Relaxed point defects in Ag4SiO4 (P42/n)

Each is one defect in a periodic cell, named by the atoms that it adds and removes. Nearby atoms may have rearranged, and its site needn't be the most stable one. Unless it was free, the lattice is the bulk crystal's, which may come from another functional.

Ag in place of one O atom (Ag33O31Si8, charge -1), loosely relaxed in r2SCAN:
72
Lattice="-7.4149 -7.4149 0 7.4149 -7.4149 0 0 -7.4149 9.5183" pbc="T T T"
Ag -0.894 -3.663 0.044
Ag 4.59 -8.747 0.268
Ag 2.818 -6.08 0.293
Ag -2.791 -8.462 0.437
Ag -1.537 -6.075 0.766
O -0.486 -13.505 0.886
O 0.437 -8.774 0.875
O -6.86 -8.546 0.914
O 3.214 -9.806 1.434
O -3.194 -12.479 1.489
O -4.071 -9.952 1.491
O -3.314 -4.937 1.609
Ag 0.63 -4.918 2.04
Ag 0.829 -12.424 2.099
Ag -0.826 -9.83 2.208
Si -3.66 -11.215 2.43
Si 3.645 -11.032 2.444
Ag 6.851 -9.843 2.489
Ag -5.064 -8.327 2.549
Ag 2.335 -8.169 2.523
Ag -2.336 -14.076 2.601
Ag -2.845 -6.653 3.006
O -4.927 -11.707 3.325
O 2.299 -11.488 3.277
O -2.389 -10.741 3.355
O 4.799 -10.507 3.447
O 1.151 -6.852 3.7
O 1.27 -14.351 3.795
O -1.223 -15.354 3.856
O -1.308 -7.917 3.901
Ag 6.087 -11.855 4.494
Ag -1.258 -11.996 4.622
Ag -6.01 -10.375 4.553
Ag 1.275 -10.203 4.589
Si -0.025 -7.337 4.732
Si 0.051 -14.874 4.764
Ag -4.543 -13.561 4.867
Ag 2.717 -13.445 5.036
Ag -2.885 -8.813 5.014
Ag 4.475 -8.674 4.986
O 0.586 -16.144 5.632
O -0.486 -6.06 5.642
O -0.422 -13.635 5.724
O 0.541 -8.535 5.702
O -3.222 -12.496 6.181
O 4.128 -12.424 6.177
O -4.19 -9.96 6.21
O 3.194 -9.876 6.216
Ag -0.716 -17.483 6.798
Ag -0.766 -9.758 6.848
Ag -6.526 -12.443 6.93
Ag 0.778 -12.44 7.022
Si -3.629 -11.214 7.114
Si 3.69 -11.146 7.119
Ag 2.414 -15.685 7.325
Ag -2.366 -14.184 7.294
Ag 5.03 -14.036 7.297
Ag 2.451 -8.171 7.337
O -2.32 -10.714 7.936
O -2.449 -18.11 8.016
O -4.842 -11.681 8.111
O 2.446 -11.618 8.069
O -1.01 -15.655 8.162
O -6.239 -14.261 8.463
O 6.122 -15.303 8.621
O 1.295 -14.377 8.654
Ag -1.35 -19.351 9.273
Ag 1.367 -17.815 9.305
Si -0.037 -15.074 9.297
Ag 1.638 -10.116 9.366
Si 0.012 -22.183 9.477
Ag -4.289 -13.637 9.457

Ag in place of one O atom (Ag33O31Si8, charge -3), loosely relaxed in r2SCAN:
72
Lattice="-7.4149 -7.4149 0 7.4149 -7.4149 0 0 -7.4149 9.5183" pbc="T T T"
Ag -4.423 -6.128 0.104
Ag 4.555 -8.77 0.204
Ag -3.101 -8.593 0.314
Ag 2.76 -6.136 0.282
Ag -1.091 -4.438 0.446
O 0.531 -8.985 0.639
O 0.398 -1.114 0.783
O -0.591 -13.491 0.856
O -4.239 -10.318 1.404
O 3.169 -9.689 1.466
O -3.246 -4.701 1.468
O -3.208 -12.716 1.607
Ag -0.773 -9.842 2.036
Ag -0.341 -6.549 1.995
Ag 0.801 -12.513 2.077
Ag 1.055 -4.308 2.121
Ag -5.189 -8.188 2.175
Si -3.581 -11.352 2.448
Si 3.596 -10.953 2.441
Ag 6.671 -9.763 2.407
Ag -2.999 -6.686 2.544
Ag 2.269 -8.164 2.603
Ag -2.287 -14.212 2.721
O 2.23 -11.485 3.203
O -2.248 -10.752 3.196
O -4.645 -11.744 3.618
O 4.651 -10.487 3.557
O -1.126 -7.884 3.773
O 1.193 -14.371 3.856
O -1.221 -15.467 4
O 1.341 -6.983 4.066
Ag -1.014 -4.491 4.12
Ag -3.31 -8.719 4.351
Ag -1.151 -11.972 4.592
Ag -5.872 -10.294 4.624
Ag 1.238 -10.267 4.639
Si 0.054 -14.908 4.866
Ag 2.845 -13.482 4.904
Si -0.03 -7.42 4.871
Ag -4.417 -13.59 5.115
Ag 4.438 -8.721 5.092
O -0.563 -6.114 5.689
O 0.617 -16.149 5.775
O -0.481 -13.681 5.801
O 0.386 -8.667 5.846
O -2.987 -12.377 6.131
O 4.099 -12.303 6.159
O -3.714 -9.798 6.324
O 3.055 -9.823 6.305
Ag -6.575 -12.335 6.811
Ag -0.753 -17.304 7.012
Ag 0.824 -12.495 6.953
Si -3.425 -11.176 7.148
Ag -0.76 -9.91 7.074
Si 3.618 -11.101 7.151
Ag 2.593 -15.684 7.333
Ag -2.46 -14.14 7.299
Ag 4.974 -13.898 7.256
Ag 2.339 -8.126 7.421
O -4.768 -11.73 7.913
O -2.547 -18.002 8.065
O 2.399 -11.642 8.098
O -2.22 -10.931 8.219
O -6.346 -14.145 8.427
O -1.274 -15.426 8.509
O 6.015 -15.235 8.521
O 1.273 -14.451 8.497
Ag 1.503 -17.886 9.106
Ag -1.481 -19.3 9.316
Ag 1.261 -10.224 9.254
Si 0.024 -15.022 9.396
Si 7.304 -14.705 9.389

Ag in place of one O atom (Ag33O31Si8, charge -2, atomic moments summing to 0.7 μB), loosely relaxed in r2SCAN:
72
Lattice="-7.4149 -7.4149 0 7.4149 -7.4149 0 0 -7.4149 9.5183" pbc="T T T"
Ag 4.577 -8.701 0.14
Ag 2.811 -6.128 0.168
Ag -1.124 -4.744 0.236
Ag -3.005 -8.416 0.612
O 0.512 -8.822 0.728
O 0.419 -1.204 0.811
O -0.498 -13.533 0.898
O -4.167 -10.27 1.252
O -3.294 -4.655 1.335
O 3.208 -9.596 1.444
O -3.239 -12.714 1.572
Ag -0.997 -6.812 1.98
Ag 0.849 -12.476 2.121
Ag -0.752 -9.897 2.068
Ag 0.882 -4.928 2.221
Si 3.642 -10.899 2.344
Ag -0.596 -2.595 2.338
Si -3.638 -11.319 2.352
Ag -5.3 -8.472 2.362
Ag 2.329 -8.109 2.624
Ag -3.548 -6.477 2.65
Ag -2.274 -14.187 2.689
O 2.327 -11.416 3.191
O -2.327 -10.757 3.173
O 4.823 -10.509 3.383
O -4.79 -11.677 3.462
O -1.159 -15.482 3.892
O 1.224 -14.301 3.892
O -1.039 -8.008 3.861
O 1.378 -6.917 4.035
Ag 6.072 -12.019 4.346
Ag -3.258 -8.609 4.324
Ag -1.188 -11.963 4.545
Ag -5.854 -10.263 4.612
Ag 1.307 -10.278 4.68
Si 0.042 -14.891 4.833
Si 0.065 -7.439 4.886
Ag 4.52 -8.722 5.006
Ag -4.383 -13.505 5.068
Ag 2.743 -13.458 5.128
O 0.604 -16.139 5.748
O -0.492 -6.124 5.692
O -0.53 -13.678 5.769
O 0.54 -8.639 5.896
O -3.02 -12.293 6.138
O 4.186 -12.302 6.138
O 3.217 -9.796 6.301
O -3.707 -9.688 6.318
Ag -6.534 -12.346 6.837
Ag -0.771 -17.274 6.959
Ag 0.741 -12.414 6.955
Si -3.437 -11.068 7.141
Ag -0.696 -9.861 7.097
Si 3.708 -11.101 7.155
Ag 2.554 -15.601 7.343
Ag -2.441 -14.046 7.296
Ag 5.027 -13.903 7.283
Ag -4.987 -15.6 7.463
O -4.808 -11.57 7.907
O 2.445 -11.647 8.025
O -2.433 -18.082 8.071
O -2.213 -10.864 8.209
O -1.337 -15.42 8.492
O 6.116 -15.23 8.51
O 1.182 -14.354 8.503
O -6.23 -14.218 8.491
Ag 1.471 -17.758 9.163
Ag -1.382 -19.348 9.349
Si -0.052 -14.968 9.366
Si 7.388 -14.762 9.438
Ag -4.406 -13.433 9.494
Ag 1.203 -10.558 9.493

Si in place of one O atom (Ag32O31Si9, charge +2), loosely relaxed in r2SCAN:
72
Lattice="-7.4149 -7.4149 0 7.4149 -7.4149 0 0 -7.4149 9.5183" pbc="T T T"
Ag -4.538 -5.973 0.027
Ag 4.413 -8.762 0.078
Ag -2.819 -8.789 0.268
Ag 2.952 -6.108 0.278
O -0.48 -13.627 0.899
O 0.441 -1.338 0.891
O -3.246 -4.793 1.236
O 2.944 -9.782 1.3
O -4.215 -9.878 1.415
O -3.151 -12.362 1.454
O -0.071 -7.644 1.552
Ag 0.679 -4.694 1.773
Ag -0.675 -10.063 2.024
Ag 0.824 -12.519 2.069
Ag 6.413 -9.715 2.087
Si 3.575 -11.018 2.188
Si -3.713 -11.123 2.378
Ag -3.052 -6.711 2.423
Ag -5.234 -8.373 2.528
Ag -2.261 -13.898 2.624
Ag 2.808 -8.014 2.627
Si -0.325 -6.865 2.983
O 2.368 -11.629 3.128
O -5.032 -11.652 3.204
O 4.758 -10.477 3.185
O -2.481 -10.589 3.31
Ag -1.395 -4.834 3.742
O -1.227 -15.263 3.835
O 1.299 -14.346 3.783
O 1.11 -7.108 3.947
O -1.018 -8.055 4.003
Ag -3.2 -8.623 4.536
Ag -1.314 -11.869 4.602
Ag 1.459 -10.475 4.632
Ag -6.012 -10.348 4.605
Si 0.052 -14.812 4.765
Ag -4.437 -13.439 4.771
Ag 2.897 -13.464 4.933
Ag 4.64 -8.714 5
Si 0.103 -7.687 5.221
O 0.537 -16.09 5.662
O -0.39 -13.533 5.68
O 0.661 -8.986 5.948
O -0.41 -6.416 6.01
O 4.291 -12.382 6.103
O -3.203 -12.364 6.178
O -4.013 -9.774 6.225
O 3.382 -9.841 6.228
Ag -6.55 -12.449 6.901
Ag 0.942 -12.499 6.963
Ag -0.673 -17.164 7.051
Si 3.844 -11.155 7.095
Si -3.669 -11.099 7.122
Ag -0.781 -10.018 7.123
Ag -2.365 -14.021 7.291
Ag 4.976 -14.024 7.331
Ag 2.358 -15.77 7.427
Ag -4.839 -15.686 7.445
O 2.587 -11.644 8.03
O -5.012 -11.506 7.969
O -2.321 -18.096 8.061
O -2.45 -10.774 8.172
O 6.113 -15.341 8.579
O -6.13 -14.437 8.585
O -1.254 -15.227 8.74
O 1.361 -14.576 8.863
Ag 1.372 -10.313 9.201
Ag -1.265 -19.422 9.28
Ag -1.168 -12.168 9.305
Ag 1.13 -17.811 9.445
Si -0.106 -14.354 9.517
Si -0.009 -7.483 9.468

Si in place of one O atom (Ag32O31Si9, charge +4), loosely relaxed in r2SCAN:
72
Lattice="-7.4149 -7.4149 0 7.4149 -7.4149 0 0 -7.4149 9.5183" pbc="T T T"
Ag 4.571 -8.756 0.18
Ag 2.859 -6.019 0.364
O -0.425 -13.616 0.933
O 0.371 -8.903 0.9
O 0.467 -1.335 0.884
O -4.145 -9.763 1.417
O -3.179 -12.303 1.499
O 3.257 -9.766 1.49
Si -1.807 -5.718 1.491
O -3.182 -4.878 1.664
Ag 0.961 -12.575 2.125
Ag 6.567 -9.706 2.241
Ag -2.406 -7.951 2.17
Ag -0.658 -10.266 2.3
Ag 0.396 -4.945 2.258
Si -3.759 -11.052 2.388
Si 3.677 -10.949 2.519
Ag -2.346 -13.93 2.635
Ag -5.204 -8.283 2.56
Ag 2.35 -8.108 2.557
O -5.131 -11.511 3.151
O 2.395 -11.532 3.321
O -2.574 -10.49 3.384
O 4.953 -10.509 3.43
O 1.015 -6.771 3.585
O 1.29 -14.33 3.847
O -1.242 -15.263 3.886
O -1.556 -7.543 4.061
Ag 1.281 -10.172 4.519
Ag -1.4 -11.84 4.606
Ag 6.092 -11.835 4.603
Ag -6.002 -10.246 4.649
Ag -4.636 -13.401 4.729
Si -0.092 -7.216 4.73
Si 0.027 -14.774 4.807
Ag 2.865 -13.513 4.992
Ag 4.51 -8.629 5.009
Ag -2.936 -8.697 5.201
O 0.469 -8.502 5.574
O -0.433 -13.464 5.688
O -0.353 -5.932 5.72
O 0.55 -16 5.773
O -3.29 -12.456 6.115
O 4.205 -12.409 6.159
O 3.234 -9.863 6.206
O -4.188 -9.933 6.385
Ag -0.72 -17.34 6.813
Ag -0.759 -9.738 6.819
Ag 0.907 -12.407 6.918
Ag -6.412 -12.461 7.07
Si 3.741 -11.149 7.09
Ag -2.346 -14.025 7.181
Si -3.594 -11.235 7.177
Ag 2.512 -15.52 7.348
Ag 5.096 -13.997 7.297
Ag 2.315 -8.277 7.274
O -2.358 -18.118 7.985
O -2.204 -10.838 7.958
O 2.517 -11.624 8.086
O -4.711 -11.788 8.258
O -1.253 -15.325 8.456
O 6.148 -15.325 8.563
O -6.115 -14.407 8.583
O 1.248 -14.292 8.774
Si 0.133 -15.33 9.206
Ag -1.273 -19.435 9.288
Ag -3.01 -16.352 9.294
Ag -0.821 -11.74 9.314
Ag 1.462 -10.238 9.267
Ag 1.434 -17.939 9.391
Ag -4.153 -13.776 9.512
Si 0.015 -7.451 9.483

Si in place of one O atom (Ag32O31Si9, charge -2), loosely relaxed in r2SCAN:
72
Lattice="-7.4149 -7.4149 0 7.4149 -7.4149 0 0 -7.4149 9.5183" pbc="T T T"
Ag -2.922 -8.876 0.015
Si -7.298 -7.385 0.004
Ag 2.877 -6.045 0.149
Ag -4.17 -6.396 0.221
Ag 0.917 -3.446 0.229
Ag 4.599 -8.504 0.27
Si -0.624 -5.756 0.832
O -0.374 -13.513 0.905
O 0.568 -8.787 0.885
O -6.835 -8.624 0.935
O 3.841 -11.845 1.139
O -3.174 -12.485 1.452
O -4.195 -10.041 1.464
O 3.275 -9.374 1.672
Ag 0.914 -12.391 2.121
Ag -0.796 -9.823 2.088
Ag 6.665 -9.791 2.231
Ag -2.348 -6.98 2.159
Si -3.632 -11.238 2.412
Si 3.625 -10.827 2.361
Ag -4.972 -8.352 2.492
Ag 0.826 -5.069 2.529
Ag -2.294 -14.019 2.605
Ag 2.286 -7.969 2.792
O -2.312 -10.719 3.245
O 2.37 -11.372 3.276
O 4.925 -10.597 3.325
O -4.762 -11.756 3.465
O 1.336 -14.431 3.718
O -1.234 -15.273 3.893
O -1.272 -7.87 3.909
O 1.195 -6.805 4.117
Ag -6.245 -10.441 4.469
Ag -1.181 -11.956 4.561
Ag 5.985 -11.957 4.578
Ag 1.265 -10.173 4.608
Si 0.099 -14.818 4.738
Ag -2.923 -8.77 4.839
Ag 2.824 -13.479 4.899
Si -0.098 -7.404 4.929
Ag 4.569 -8.745 5.016
Ag -4.339 -13.579 5.089
O 0.52 -16.11 5.634
O -0.187 -13.493 5.636
O -4.323 -10.009 5.792
O 0.409 -8.656 5.832
O -0.67 -6.165 5.832
O 4.07 -12.419 6.19
O 3.219 -9.862 6.234
O -3.035 -12.327 6.297
Ag -0.771 -17.422 6.779
Ag -6.646 -12.508 6.904
Ag 2.543 -15.636 6.98
Si -3.796 -11.03 6.952
Si 3.622 -11.168 7.161
Ag -0.583 -9.92 7.326
Ag -2.322 -14.079 7.421
Ag 4.931 -14.036 7.398
Ag 2.42 -8.274 7.407
Ag 0.224 -12.566 7.655
O -5.045 -11.59 7.847
O -2.834 -10.138 7.897
O -2.442 -18.15 8.002
O 2.401 -11.573 8.113
O -1.033 -15.627 8.326
O 1.474 -14.576 8.479
O 6.257 -15.254 8.594
O -6.053 -14.3 8.584
Ag -1.868 -11.541 9.216
Ag -1.295 -19.381 9.276
Ag 1.511 -17.801 9.343
Si 0.143 -15.075 9.296

Si in place of one O atom (Ag32O31Si9, charge +3, atomic moments summing to 0.8 μB), loosely relaxed in r2SCAN:
72
Lattice="-7.4149 -7.4149 0 7.4149 -7.4149 0 0 -7.4149 9.5183" pbc="T T T"
Ag -4.527 -5.974 0.023
Ag 4.417 -8.76 0.07
Ag -2.851 -8.793 0.263
Ag 2.938 -6.089 0.29
O -0.473 -13.639 0.901
O 0.446 -1.356 0.869
O 2.967 -9.805 1.294
O -3.206 -4.827 1.261
O -4.231 -9.892 1.421
O -3.158 -12.376 1.482
O -0.066 -7.678 1.51
Ag 0.697 -4.679 1.797
Ag 0.842 -12.55 2.077
Ag -0.662 -10.112 2.06
Ag 6.416 -9.695 2.089
Si 3.597 -11.034 2.192
Si -3.717 -11.124 2.393
Ag -3.075 -6.735 2.432
Ag -5.251 -8.391 2.542
Ag -2.24 -13.893 2.65
Ag 2.854 -8.037 2.631
Si -0.266 -6.859 2.922
O 2.385 -11.643 3.126
O -5.036 -11.647 3.227
O 4.778 -10.488 3.189
O -2.485 -10.579 3.319
Ag -1.352 -4.827 3.732
O 1.308 -14.363 3.814
O -1.22 -15.269 3.862
O -1.043 -7.978 3.947
O 1.122 -7.11 3.911
Ag -3.21 -8.628 4.545
Ag -1.308 -11.858 4.612
Ag 1.449 -10.451 4.592
Ag -6.003 -10.342 4.636
Si 0.056 -14.817 4.796
Ag -4.419 -13.446 4.765
Ag 2.894 -13.458 4.943
Ag 4.633 -8.724 5.009
Si 0.083 -7.651 5.184
O 0.535 -16.091 5.707
O -0.387 -13.528 5.702
O 0.62 -8.966 5.898
O -0.419 -6.365 5.955
O 4.269 -12.387 6.122
O -3.203 -12.349 6.175
O -3.998 -9.757 6.249
O 3.359 -9.845 6.235
Ag 0.941 -12.476 6.949
Ag -6.542 -12.442 6.893
Ag -0.716 -17.18 7.027
Si 3.829 -11.153 7.107
Si -3.664 -11.092 7.133
Ag -0.795 -10.001 7.105
Ag -2.379 -13.984 7.287
Ag 4.985 -14.022 7.33
Ag 2.366 -15.753 7.439
Ag -4.871 -15.692 7.426
O 2.567 -11.644 8.048
O -5.008 -11.506 7.973
O -2.333 -18.101 8.073
O -2.437 -10.783 8.183
O 6.118 -15.341 8.565
O -6.124 -14.438 8.578
O -1.295 -15.205 8.716
O 1.341 -14.506 8.822
Ag 1.374 -10.307 9.191
Ag -1.27 -19.435 9.287
Ag -1.178 -12.174 9.328
Ag 1.143 -17.867 9.476
Si -0.118 -14.401 9.49
Si -0.006 -7.486 9.458

Si in place of one O atom (Ag32O31Si9, charge +1, atomic moments summing to 0.8 μB), loosely relaxed in r2SCAN:
72
Lattice="-7.4149 -7.4149 0 7.4149 -7.4149 0 0 -7.4149 9.5183" pbc="T T T"
Si -0.095 -6.911 0
Ag -4.571 -5.954 0.043
Ag 4.423 -8.764 0.076
Ag -2.81 -8.792 0.255
Ag 2.973 -6.092 0.281
O -0.518 -13.702 0.901
O 0.453 -1.378 0.855
O -3.241 -4.793 1.235
O 2.974 -9.782 1.322
O -4.228 -9.879 1.411
O -3.145 -12.346 1.473
O -0.06 -7.597 1.552
Ag 0.696 -4.682 1.764
Ag -0.685 -10.112 2.022
Ag 0.785 -12.525 2.091
Ag 6.423 -9.712 2.079
Si 3.592 -11.026 2.205
Si -3.721 -11.108 2.388
Ag -3.055 -6.726 2.4
Ag -5.26 -8.362 2.509
Ag -2.252 -13.906 2.619
Ag 2.8 -8.007 2.614
Si -0.323 -6.858 2.992
O -5.038 -11.651 3.212
O 2.412 -11.658 3.153
O 4.784 -10.48 3.191
O -2.514 -10.563 3.342
Ag -1.388 -4.835 3.708
O -1.228 -15.285 3.847
O 1.283 -14.345 3.793
O -1.016 -8.046 4.01
O 1.113 -7.103 3.954
Ag -3.236 -8.602 4.51
Ag -1.316 -11.862 4.599
Ag 1.434 -10.483 4.598
Ag -6.002 -10.337 4.613
Ag -4.396 -13.452 4.738
Si 0.046 -14.821 4.775
Ag 2.906 -13.464 4.919
Ag 4.63 -8.717 5.004
Si 0.106 -7.685 5.224
O 0.546 -16.088 5.677
O -0.419 -13.548 5.686
O 0.659 -8.993 5.938
O -0.395 -6.42 6.028
O 4.308 -12.386 6.092
O -3.223 -12.358 6.187
O 3.346 -9.858 6.189
O -3.992 -9.757 6.236
Ag 0.934 -12.514 6.938
Ag -6.563 -12.429 6.926
Ag -0.646 -17.165 7.098
Si 3.838 -11.155 7.069
Si -3.673 -11.089 7.131
Ag -0.772 -10.04 7.117
Ag -2.382 -14.01 7.302
Ag 4.99 -14.01 7.348
Ag 2.372 -15.753 7.436
Ag -4.838 -15.695 7.436
O -2.357 -18.071 8.04
O 2.581 -11.667 7.992
O -5.017 -11.475 7.98
O -2.448 -10.78 8.177
O -1.287 -7.972 8.535
O -6.132 -14.447 8.583
O -1.241 -15.193 8.734
O 1.371 -14.544 8.863
Ag 1.391 -10.337 9.174
Ag -1.248 -19.379 9.314
Ag -1.159 -12.148 9.319
Ag 1.11 -17.834 9.505
Si -0.018 -7.511 9.454

Si in place of one O atom (Ag32O31Si9, charge -1, atomic moments summing to 0.7 μB), loosely relaxed in r2SCAN:
72
Lattice="-7.4149 -7.4149 0 7.4149 -7.4149 0 0 -7.4149 9.5183" pbc="T T T"
Ag -4.545 -6.041 0.096
Ag -2.858 -8.854 0.204
Ag 2.772 -6.021 0.216
Ag 1.021 -3.38 0.223
Ag 4.521 -8.574 0.292
Si -0.333 -5.516 0.832
O -0.4 -13.53 0.877
O 0.56 -8.736 0.863
O -6.828 -8.618 0.942
O -3.339 -4.87 1.392
O -3.2 -12.433 1.47
O -4.125 -9.934 1.546
O 3.191 -9.783 1.467
Ag -0.692 -9.863 2.105
Ag 0.856 -12.464 2.176
Ag 6.706 -9.846 2.247
Si 3.657 -11.045 2.393
Ag -2.21 -6.492 2.4
Si -3.574 -11.18 2.459
Ag -2.348 -14.034 2.572
Ag -5.036 -8.332 2.595
Ag 2.389 -8.15 2.59
Ag 0.981 -5.003 2.613
O 2.416 -11.575 3.319
O -2.228 -10.699 3.262
O 4.916 -10.6 3.317
O -4.669 -11.652 3.569
O -1.227 -7.889 3.71
O 1.293 -14.411 3.813
O -1.262 -15.278 3.868
O 1.3 -6.95 3.975
Ag -6.21 -10.384 4.54
Ag 1.304 -10.27 4.537
Ag -1.196 -11.974 4.575
Ag 6.053 -11.908 4.598
Si 0.025 -14.818 4.779
Ag -2.897 -8.716 4.764
Si -0.043 -7.474 4.765
Ag 2.854 -13.525 4.966
Ag 4.533 -8.758 4.974
Ag -4.368 -13.621 5.075
O 0.449 -16.102 5.693
O -0.326 -13.526 5.698
O 0.366 -8.758 5.672
O -0.615 -6.248 5.683
O -4.278 -9.913 5.834
O 4.154 -12.424 6.191
O 3.22 -9.9 6.209
O -3.111 -12.317 6.275
Ag -0.843 -17.306 6.848
Ag -6.688 -12.513 6.793
Ag 2.523 -15.624 7.043
Si -3.83 -11.012 6.955
Si 3.668 -11.177 7.154
Ag -0.676 -9.873 7.236
Ag 2.38 -8.32 7.34
Ag -2.344 -13.962 7.423
Ag 4.997 -14.047 7.36
Ag 0.308 -12.467 7.593
O -5.129 -11.56 7.794
O -2.426 -18.116 8.018
O -2.86 -10.209 7.97
O 2.461 -11.611 8.113
O 1.362 -14.54 8.422
O -1.24 -15.464 8.517
O -6.123 -14.366 8.508
O 6.193 -15.303 8.622
Ag -1.764 -11.529 9.212
Ag -1.314 -19.384 9.281
Ag 1.368 -17.779 9.26
Si 0.086 -14.985 9.348
Si -7.343 -14.832 9.513

Si in place of one Ag atom (Ag31O32Si9, charge +3), loosely relaxed in r2SCAN:
72
Lattice="-7.4149 -7.4149 0 7.4149 -7.4149 0 0 -7.4149 9.5183" pbc="T T T"
Ag 1.31 -2.736 0.005
Ag -2.839 -8.764 0.086
Ag 2.878 -6.059 0.163
Si 0.117 -14.678 0.371
Ag 4.503 -8.748 0.415
O 0.466 -8.735 0.769
O -0.465 -6.181 0.904
O 3.045 -10.036 1.337
O -6.905 -8.555 1.28
O 0.197 -13.248 1.379
O -3.126 -12.425 1.394
O -4.036 -9.859 1.455
O -3.349 -5.157 1.455
Ag -0.807 -9.77 2.072
Ag 0.869 -5.078 2.167
Si 3.502 -11.288 2.263
Si -3.619 -11.17 2.325
Ag 6.508 -9.962 2.368
Ag 2.271 -8.386 2.535
Ag -2.307 -6.645 2.54
Ag -2.622 -14.171 2.555
Ag -4.815 -8.194 2.655
Si 0.712 -12.813 2.847
O 2.003 -11.837 2.961
O -4.889 -11.627 3.255
O -2.307 -10.737 3.267
O 4.561 -10.782 3.382
O 1.051 -14.178 3.717
O -1.156 -7.927 3.763
O -1.387 -15.324 3.88
O 1.367 -6.998 3.866
Ag -1.247 -12.104 4.392
Ag 5.877 -11.974 4.55
Ag -6.005 -10.288 4.469
Si -0.115 -14.858 4.77
Ag 3.332 -13.806 4.811
Ag 1.303 -10.455 4.8
Si 0.048 -7.388 4.762
Ag -2.728 -8.813 4.873
Ag -4.454 -13.477 4.974
Ag 4.43 -8.788 5.011
O 0.562 -16.073 5.572
O -0.482 -6.083 5.607
O -0.479 -13.543 5.691
O 0.457 -8.611 5.771
O -3.014 -12.236 6.028
O 3.113 -9.903 6.22
O -4.075 -9.762 6.157
O 4.016 -12.475 6.364
Ag -0.775 -17.262 6.882
Ag -6.544 -12.454 6.863
Ag 0.824 -12.417 7.002
Si -3.582 -11.054 7.043
Ag -0.826 -9.619 7.057
Ag -2.401 -13.991 7.212
Si 3.627 -11.125 7.207
Ag 2.45 -15.607 7.297
Ag 2.283 -8.224 7.385
Ag 5.128 -13.833 7.619
O -4.863 -11.626 7.894
O -2.455 -18.048 8.02
O -2.39 -10.584 8.08
O 2.347 -11.474 8.191
O -1.262 -15.265 8.473
O 1.28 -14.337 8.525
O -6.259 -14.329 8.7
Ag 1.342 -17.707 9.07
O 6.01 -14.767 9.33
Ag -4.28 -13.633 9.333
Ag -1.326 -11.948 9.332
Si -0.001 -14.827 9.428
Ag -1.233 -19.184 9.472

Si in place of one Ag atom (Ag31O32Si9, charge +1), loosely relaxed in r2SCAN:
72
Lattice="-7.4149 -7.4149 0 7.4149 -7.4149 0 0 -7.4149 9.5183" pbc="T T T"
Ag -1.28 -11.701 0.056
Ag -2.866 -8.805 0.112
Ag 2.862 -6.072 0.175
Si 0.161 -14.588 0.39
Ag 4.519 -8.664 0.42
O 0.317 -8.824 0.866
O -0.48 -6.233 0.878
O -6.899 -8.515 1.246
O 3.131 -10.06 1.341
O -4.228 -9.837 1.338
O -3.047 -5.104 1.251
O 0.298 -13.201 1.387
O -3.209 -12.343 1.396
Ag 0.799 -5.113 2.091
Si 3.699 -11.349 2.159
Si -3.759 -11.071 2.309
Ag 6.547 -9.855 2.295
Ag -2.23 -6.75 2.443
Ag -0.322 -10.195 2.528
Ag -2.545 -13.958 2.615
Ag 2.299 -8.484 2.581
Ag -4.869 -8.097 2.594
Si 0.811 -12.603 2.856
O 2.392 -12.123 2.868
O -5.077 -11.596 3.158
O 4.773 -10.807 3.263
O -2.601 -10.584 3.303
O 0.975 -14.04 3.748
O -1.095 -8.004 3.765
O -1.436 -15.232 3.886
O 1.408 -7.067 3.891
Ag -6.055 -10.22 4.403
Ag 5.962 -12.039 4.486
Ag -1.183 -11.888 4.465
Ag 3.37 -13.75 4.651
Si -0.156 -14.761 4.79
Ag 1.247 -10.579 4.838
Ag -2.77 -8.815 4.843
Si 0.076 -7.442 4.782
Ag -4.497 -13.438 4.973
Ag 4.42 -8.808 4.97
O 0.52 -16.052 5.499
O -0.456 -6.113 5.591
O -0.552 -13.616 5.852
O 0.481 -8.604 5.853
O -3.166 -12.276 6.147
O 3.107 -9.995 6.123
O -4.144 -9.77 6.157
O 4.012 -12.549 6.345
Ag -0.801 -17.232 6.832
Ag -6.586 -12.452 6.904
Ag -0.883 -9.631 7.032
Ag 0.778 -12.48 7.051
Si -3.679 -11.038 7.092
Si 3.623 -11.179 7.153
Ag 2.395 -15.649 7.307
Ag -2.455 -14 7.272
Ag 2.377 -8.211 7.323
Ag 5.143 -13.818 7.637
O -2.463 -18.081 7.962
O -4.961 -11.557 7.98
O 2.347 -11.504 8.146
O -2.454 -10.546 8.08
O -1.292 -15.327 8.493
O 1.275 -14.448 8.606
O -6.215 -14.33 8.689
Ag 1.261 -17.693 9.161
Ag -1.218 -11.894 9.263
O 6.043 -14.657 9.366
Ag 1.228 -10.146 9.423
Si -0.037 -14.929 9.472
Ag -4.322 -13.626 9.451
